Relaxed surfaces of Ti3SnO8 (P2)

Miller indices refer to the conventional cell with roughly a = 4.6 Å, b = 5.7 Å, c = 5.0 Å, beta = 90.5°. A slab's termination, or an adsorbate's site, needn't be the most stable one. Unless it was free, the lattice is the bulk crystal's, which may come from another functional.

A (111) slab (32 O, 4 Sn and 12 Ti atoms), relaxed in r2SCAN with the first 20 atoms held:
48
Lattice="6.8007 0 0 3.1394 6.5216 0 0 0 25.8561" pbc="T T F"
O 3.051 2.441 10.818
Ti 4.97 2.508 11.222
Sn 6.54 5.77 11.222
O 6.889 2.12 11.352
O 4.932 0.521 11.58
Ti 1.57 3.202 11.639
Ti 6.801 0.004 11.677
O 1.869 0.161 12.179
O 2.875 4.796 12.285
O 7.065 4.519 12.745
O 4.761 2.758 13.111
O 2.04 2.562 13.438
O 6.712 0.709 13.699
Ti 1.831 0.775 14.102
Sn 3.4 4.037 14.103
O 3.75 0.388 14.232
Ti 5.231 1.469 14.52
O 4.932 5.31 14.46
Ti 6.801 4.793 14.557
O 8.669 4.95 15.059
O 4.265 6.141 7.393
O 8.356 5.945 7.704
O 6.27 4.162 7.88
Sn 6.562 0.781 8.349
O 3.209 3.723 8.347
O 1.259 2.182 8.393
Ti 8.053 4.318 8.369
Ti 4.778 4.924 8.583
Ti 3.083 1.861 9.01
O 4.989 1.839 9.116
O 2.874 0.042 9.402
O 3.427 6.181 9.913
O 7.921 4.476 10.225
O 5.215 4.22 10.544
O 6.544 3.106 15.207
O 3.905 2.791 15.587
O 1.59 1.116 15.889
O 5.68 0.871 16.274
O 6.739 5.509 16.639
Ti 8.637 5.503 16.833
Sn 6.922 2.407 17.154
O 3.647 5.13 17.23
Ti 2.066 0.145 17.412
Ti 3.692 3.094 17.408
O 8.496 3.652 17.526
O 3.292 1.368 17.97
O 5.364 3.215 18.059
O 0.731 0.938 18.358

A (110) slab (24 O, 3 Sn and 9 Ti atoms), relaxed in r2SCAN with the first 16 atoms held:
36
Lattice="4.9703 0 0 0.0392 7.2378 0 0 0 24.5616" pbc="T T F"
O 4.11 1.954 10.109
O 0.799 5.564 10.087
O 1.631 3.184 10.901
O 3.397 6.905 10.915
Ti 2.485 1.479 11.103
Sn 2.505 5.099 11.103
O 0.861 0.595 11.76
O 4.21 4.191 11.756
O 3.339 1.61 12.814
O 1.613 5.262 12.912
Ti 4.951 0.643 13.393
Ti 4.97 4.318 13.439
O 0.76 2.642 13.638
O 4.11 6.269 13.66
O 1.592 0.261 14.453
O 3.357 3.983 14.466
O 2.779 2.41 6.989
O 2.249 5.907 7
Sn 2.621 0.525 7.644
Ti 2.347 4.136 7.679
O 4.43 0.024 8.186
O 0.735 3.661 8.24
O 3.306 4.452 9.231
O 1.659 0.92 9.338
Ti 0.014 0.013 9.915
Ti 4.972 3.572 9.933
Sn 2.485 2.165 14.674
Ti 2.449 5.783 14.708
O 4.236 1.343 15.326
O 0.797 4.985 15.308
O 3.169 5.789 16.368
O 1.765 2.062 16.522
Ti 0.113 1.662 16.947
Ti 4.813 5.296 16.898
O 4.672 3.486 17.474
O 0.237 7.033 17.52

A (211) slab (48 O, 6 Sn and 18 Ti atoms), relaxed in r2SCAN with the first 28 atoms held:
72
Lattice="7.479 0 0 -0.8467 8.7615 0 0 0 26.1368" pbc="T T F"
Sn 4.312 6.458 10.988
O 3.692 8.479 10.988
O 1.928 3.976 11.249
Ti 1.177 6 11.27
O 0.959 7.814 11.598
O 6.707 3.093 11.817
Ti 3.083 0.497 11.963
O 3.965 2.241 12.143
O 5.858 6.982 12.184
Ti -0.843 8.759 12.271
O 2.965 6.102 12.477
O 1.369 1.329 12.632
Sn 1.009 3.297 12.938
O 0.389 5.318 12.938
O 6.104 0.815 13.199
Ti 5.353 2.839 13.22
O 5.135 4.653 13.548
O 2.557 8.693 13.767
Ti 6.412 6.097 13.912
O 2.554 3.821 14.134
O -0.185 7.841 14.092
Ti 3.332 5.598 14.22
O 7.14 2.941 14.427
O 4.698 6.93 14.581
Sn 5.185 0.136 14.888
O 4.565 2.157 14.887
O 1.954 6.415 15.149
Ti 1.203 8.439 15.17
O 1.416 2.238 7.11
O 2.079 5.659 7.095
O 6.969 5.056 7.595
Ti 1.282 3.909 7.676
O 6.712 0.54 7.956
O 3.246 8.583 8.004
Ti 2.349 7.014 8.191
O 0.605 7.769 8.369
Ti 6.721 6.456 8.583
O 2.79 3.752 8.703
Sn 0.954 1.074 8.815
O 0.262 3.063 9.148
O 5.017 6.977 9.132
Ti 5.41 0.364 9.158
O 5.105 2.237 9.59
O 2.48 6.268 9.887
O 2.5 1.38 10.089
Ti 6.286 3.555 10.122
O -0.261 5.543 10.137
Ti 3.286 3.125 10.27
O 7.207 0.436 10.47
O 4.704 4.539 10.543
O 1.734 1.464 15.556
O 6.754 5.51 15.629
Ti 3.164 3.017 15.964
Ti 0.118 2.406 16.071
O 6.675 0.53 16.211
O 4.018 4.677 16.193
O 2.967 8.544 16.324
O 1.354 3.732 16.624
Sn 0.932 5.714 16.841
O 0.537 7.865 16.886
O 6.294 3.098 17.178
O 3.608 2.261 17.464
Ti 5.402 4.934 17.585
O 4.777 7.03 17.702
Ti 6.31 8.103 17.676
Ti 3.095 7.784 17.996
O 6.866 5.933 18.167
O 2.219 6.257 18.271
Sn 5.221 1.986 18.592
O 6.919 0.74 18.756
O 5.016 3.96 19.066
O 4.258 0.332 19.222

A (001) slab (24 O, 3 Sn and 9 Ti atoms), relaxed in r2SCAN with the first 15 atoms held:
36
Lattice="4.5995 0 0 0 5.5885 0 0 0 28.876" pbc="T T F"
O 1.21 2.484 11.569
O 0.978 5.191 11.586
O 3.496 3.938 12.32
O 3.345 1.164 12.42
Ti 2.257 2.863 13.19
Ti 4.557 5.584 13.19
O 1.17 1.164 13.96
O 1.019 3.938 14.06
O 3.304 2.484 14.811
O 3.537 5.191 14.794
Sn 2.236 0.878 15.675
Ti 4.536 3.673 15.675
O 1.168 2.484 16.539
O 0.935 5.191 16.556
O 3.453 3.938 17.29
O 3.483 1.28 7.482
O 3.415 4.058 7.452
Ti 2.549 2.749 8.256
Ti 4.394 5.549 8.27
O 1.245 1.069 8.903
O 1.018 3.861 9.044
O 3.358 2.517 9.893
O 3.579 5.264 9.875
Sn 2.225 0.907 10.701
Ti 0.099 3.707 10.667
O 3.308 1.162 17.397
Ti 2.306 2.791 18.172
Ti 4.496 5.547 18.17
O 1.134 1.129 18.838
O 0.987 3.915 18.978
O 3.16 2.514 19.857
O 3.59 5.265 19.904
Sn 2.084 0.893 20.597
Ti 0.215 3.722 20.635
O 0.846 2.242 21.437
O 1.231 4.95 21.514

A (12-1) slab (40 O, 5 Sn and 15 Ti atoms), relaxed in r2SCAN with the first 24 atoms held:
60
Lattice="6.7432 0 0 0.5263 8.7865 0 0 0 25.9834" pbc="T T F"
Ti 5.452 8.697 11.042
Ti 1.554 0.425 11.667
O 5.356 3.102 11.662
O 3.456 0.916 11.753
O 2.276 7.371 11.792
O 0.493 5.224 11.937
O 4.993 7.07 12.039
O 1.387 2.526 12.137
Sn 3.372 2.996 12.121
O 3.142 5.007 12.116
O 6.395 0.417 12.165
Ti 6.743 3.557 12.801
Ti 1.817 6.081 13.198
O 1.721 0.486 13.819
Ti 5.189 6.596 13.823
O 5.385 4.755 13.948
O 7.091 7.087 13.909
O 3.602 2.608 14.093
O 1.358 4.454 14.196
Sn 6.48 0.38 14.277
O 6.25 2.391 14.273
O 3.287 6.587 14.321
O 5.022 8.697 14.293
Ti 3.108 0.941 14.958
O 5.655 8.356 7.324
O 1.973 8.035 7.588
O 0.361 1.751 7.682
O 3.052 1.816 7.781
Sn 3.82 8.658 7.973
Ti 6.659 0.054 8.258
Ti 1.633 2.384 8.807
O 0.258 3.731 9.347
O 2.215 5.778 9.53
O 5.328 1.251 9.628
Ti 5.151 3.084 9.771
O 5.03 5.197 9.826
O 6.756 7.651 9.834
O 4.081 7.876 9.782
O 1.352 0.905 9.856
O 3.315 3.135 10.009
Sn 7.023 5.683 10.018
Ti 3.569 6.172 10.609
Ti 4.977 3.467 15.504
O 5.393 6.584 15.94
Ti 1.483 3.958 15.978
O 1.778 2.169 16.213
O 0.53 8.778 16.209
O 4.513 1.797 16.287
O 3.5 4.445 16.254
Sn 3.427 6.535 16.377
O 3.222 8.542 16.44
O 6.437 3.953 16.453
O 1.511 5.895 16.699
Ti 6.893 7.287 17.176
Ti 1.337 0.829 17.789
Ti 4.677 0.948 17.977
O 5.453 7.934 18.166
O 6.392 1.519 18.405
O 1.445 7.927 18.355
O 2.955 1.296 18.623
